Relaxed structures from a DFT study of gaseous W(CO)4(NH3); name: amminetetracarbonyltungsten

They can include metastable forms and fragments. An ion may have rearranged or come apart. Learned potentials proposed many of the starting structures.

The neutral form of W(CO)4(NH3) (4 C, 3 H, 1 N, 4 O and 1 W atoms, singlet), relaxed in ωB97X-D3(BJ):
13
pbc="F F F"
W -0.297 0.132 -0.034
C -1.645 1.057 -1.124
O -2.465 1.601 -1.731
C 0.454 1.977 0.42
O 0.876 3.036 0.557
C -1.042 -1.618 -0.78
O -1.451 -2.552 -1.309
C 0.84 0.18 -1.596
O 1.55 0.19 -2.514
N 0.641 -0.875 1.83
H 0.748 -0.28 2.646
H 1.579 -1.102 1.506
H 0.212 -1.746 2.127

The cation of W(CO)4(NH3) (4 C, 3 H, 1 N, 4 O and 1 W atoms, charge +1, doublet), relaxed in ωB97X-D3(BJ):
13
pbc="F F F"
W 0.032 0.314 0.094
C 1.173 0.083 -1.526
O 1.821 -0.075 -2.449
C 0.658 2.26 0.136
O 0.988 3.345 0.186
C 1.667 -0.226 1.242
O 2.589 -0.504 1.842
C -1.607 0.869 -1.051
O -2.476 1.198 -1.702
N -1.06 -1.567 0.747
H -0.568 -2.16 1.412
H -1.983 -1.39 1.144
H -1.234 -2.147 -0.075

The anion of W(CO)4(NH3) (4 C, 3 H, 1 N, 4 O and 1 W atoms, charge -1, doublet), relaxed in ωB97X-D3(BJ):
13
pbc="F F F"
W 0.175 0.418 0.057
C 1.45 -0.176 1.518
O 2.185 -0.521 2.363
C -1.328 1.274 -1.003
O -2.19 1.776 -1.618
C 0.938 -0.626 -1.378
O 1.421 -1.24 -2.26
C 1.389 1.864 -0.453
O 2.12 2.722 -0.772
N -1.369 -1.189 0.814
H -0.903 -1.908 1.353
H -2.1 -0.779 1.381
H -1.789 -1.615 -0.003
